Relaxed structures: Fm-3m Ni(111) on P63/mmc Nb2AlC(0001)

7 cells of Ni(111) on 4 of Nb2AlC(0001), with [12-3] along [11-20]; the film is strained by −4.6% and −4.6% in the plane and +5.0% along its normal. The learned potential PET-MAD placed the film on the substrate, for up to three pairs of terminations. DFT then relaxed up to 6 Å on each side of the interface, with the rest of the substrate held and the rest of the film rigid, and the same atoms of each slab alone.

The interface (Al8C8Nb16Ni42), relaxed in r2SCAN+rVV10:
74
Lattice="6.1932 0 0 -3.0966 5.3635 0 0 0 38.4" pbc="T T F"
Al 0.005 1.786 7.006
Al 3.101 1.786 7.006
Al -1.544 4.467 7.006
Al 1.553 4.467 7.006
Nb 1.547 0.892 9.222
Nb 4.644 0.892 9.222
Nb -0.001 3.574 9.222
Nb 3.095 3.574 9.222
C 3.096 0 10.458
C 6.192 0 10.458
C 1.547 2.682 10.458
C 4.644 2.682 10.458
Nb 0 1.788 11.711
Nb 3.097 1.788 11.711
Nb -1.548 4.47 11.711
Nb 1.548 4.47 11.711
Al 1.548 0.894 13.941
Al 4.645 0.894 13.941
Al 0 3.576 13.941
Al 3.097 3.576 13.941
Nb -0.003 1.789 16.189
Nb 3.091 1.791 16.181
Nb -1.55 4.468 16.18
Nb 1.548 4.473 16.18
C -0.005 0.009 17.439
C 3.097 0 17.417
C -1.536 2.682 17.44
C 1.543 2.673 17.439
Nb 3.099 3.574 18.648
Nb 1.558 0.866 18.687
Nb 4.62 0.899 18.688
Nb 0.023 3.595 18.688
Ni 3.1 0.017 20.811
Ni 3.542 2.288 20.823
Ni 1.753 3.866 20.819
Ni -2.183 4.624 20.819
Ni 5.352 0.77 21.013
Ni 1.327 1.592 21.011
Ni -0.47 3.059 21.018
Ni 3.102 3.591 22.927
Ni 0.462 0.522 23.032
Ni 2.666 1.292 22.986
Ni 4.861 2.048 23.037
Ni 0.887 2.839 23.036
Ni -0.882 4.363 22.989
Ni 1.329 5.119 22.985
Ni 2.22 2.567 25.044
Ni -1.769 3.334 25.044
Ni 2.658 4.859 25.042
Ni 1.777 0.266 25.059
Ni 3.983 1.03 25.059
Ni 0.004 1.798 25.069
Ni 0.446 4.101 25.059
Ni 3.101 0.005 27.106
Ni 5.312 0.771 27.106
Ni 1.331 1.538 27.106
Ni 3.543 2.304 27.106
Ni -0.438 3.07 27.106
Ni 1.774 3.836 27.106
Ni -2.208 4.603 27.106
Ni 0.446 0.516 29.21
Ni 2.658 1.282 29.21
Ni 4.87 2.049 29.21
Ni 0.889 2.815 29.21
Ni 3.101 3.581 29.21
Ni -0.881 4.347 29.21
Ni 1.331 5.113 29.21
Ni 1.774 0.261 31.313
Ni 3.985 1.027 31.313
Ni 0.004 1.793 31.313
Ni 2.216 2.559 31.313
Ni -1.765 3.325 31.313
Ni 0.446 4.092 31.313
Ni 2.658 4.858 31.313

The strained slab of Fm-3m Ni(111) alone (Ni42), relaxed in r2SCAN+rVV10:
42
Lattice="6.1932 0 0 -3.0966 5.3635 0 0 0 24" pbc="T T F"
Ni 3.104 0.02 6.886
Ni 5.316 0.786 6.886
Ni 1.335 1.552 6.886
Ni 3.547 2.318 6.886
Ni -0.435 3.084 6.886
Ni 1.777 3.851 6.886
Ni -2.204 4.617 6.886
Ni 0.446 0.528 8.93
Ni 2.658 1.294 8.93
Ni 4.87 2.06 8.93
Ni 0.889 2.826 8.93
Ni 3.101 3.592 8.93
Ni -0.881 4.359 8.93
Ni 1.331 5.125 8.93
Ni 1.773 0.273 10.99
Ni 3.985 1.039 10.99
Ni 0.003 1.805 10.99
Ni 2.215 2.571 10.99
Ni -1.766 3.337 10.99
Ni 0.446 4.104 10.99
Ni 2.658 4.87 10.99
Ni 3.101 0.015 13.052
Ni 5.313 0.781 13.052
Ni 1.332 1.547 13.052
Ni 3.543 2.313 13.052
Ni -0.438 3.08 13.052
Ni 1.774 3.846 13.052
Ni -2.207 4.612 13.052
Ni 0.447 0.526 15.155
Ni 2.659 1.292 15.155
Ni 4.87 2.058 15.155
Ni 0.889 2.824 15.155
Ni 3.101 3.59 15.155
Ni -0.88 4.357 15.155
Ni 1.332 5.123 15.155
Ni 1.774 0.27 17.259
Ni 3.986 1.036 17.259
Ni 0.004 1.803 17.259
Ni 2.216 2.569 17.259
Ni -1.765 3.335 17.259
Ni 0.447 4.101 17.259
Ni 2.659 4.867 17.259

The interface (Al8C8Nb16Ni42), relaxed in r2SCAN+rVV10:
74
Lattice="6.1932 0 0 -3.0966 5.3635 0 0 0 38.4" pbc="T T F"
Nb 0.003 1.786 7.122
Nb 3.099 1.786 7.122
Nb -1.546 4.468 7.122
Nb 1.551 4.468 7.122
C -1.546 2.679 8.293
C 1.551 2.679 8.293
C -3.094 5.361 8.293
C 0.003 5.361 8.293
Nb 1.553 0.893 9.544
Nb 4.649 0.893 9.544
Nb 0.004 3.575 9.544
Nb 3.101 3.575 9.544
Al 0 1.788 11.78
Al 3.097 1.788 11.78
Al -1.548 4.47 11.78
Al 1.548 4.47 11.78
Nb 1.549 0.892 14.01
Nb 4.645 0.893 14.009
Nb -0.001 3.572 14.01
Nb 3.098 3.572 14.009
C 3.098 0.008 15.261
C 1.538 2.677 15.261
C 4.643 2.68 15.264
C -3.091 5.356 15.26
Nb -0.012 1.776 16.496
Nb 3.087 1.802 16.497
Nb -1.536 4.467 16.496
Nb 1.546 4.47 16.483
Al 1.542 0.897 18.746
Al 4.456 0.822 18.756
Al 0.147 3.456 18.752
Al 3.128 3.774 18.757
Ni 1.526 4.479 20.633
Ni 2.871 0.655 20.762
Ni 1.068 2.193 20.762
Ni -2.463 5.232 20.762
Ni 5.093 1.437 20.904
Ni 3.293 2.911 20.905
Ni -0.722 3.733 20.894
Ni 1.524 0.912 22.845
Ni 5.507 0.134 22.871
Ni 3.739 1.67 22.924
Ni -0.242 2.452 22.921
Ni 1.955 3.215 22.871
Ni -2.023 3.978 22.921
Ni 0.206 4.75 22.867
Ni 4.182 0.401 24.944
Ni 0.201 1.167 24.932
Ni 2.407 1.936 24.933
Ni 0.642 3.472 24.944
Ni 2.849 4.234 24.944
Ni -1.127 5.004 24.931
Ni 4.623 2.703 24.959
Ni 2.854 0.666 26.992
Ni 5.066 1.432 26.992
Ni 1.084 2.198 26.992
Ni 3.296 2.965 26.992
Ni -0.685 3.731 26.992
Ni 1.527 4.497 26.992
Ni -2.455 5.263 26.992
Ni 5.508 0.155 29.095
Ni 1.527 0.921 29.095
Ni 3.738 1.688 29.095
Ni -0.243 2.454 29.095
Ni 1.969 3.22 29.095
Ni -2.012 3.986 29.095
Ni 0.2 4.752 29.095
Ni 4.181 0.411 31.199
Ni 0.2 1.177 31.199
Ni 2.411 1.943 31.199
Ni 4.623 2.709 31.199
Ni 0.642 3.475 31.199
Ni 2.854 4.242 31.199
Ni -1.127 5.008 31.199
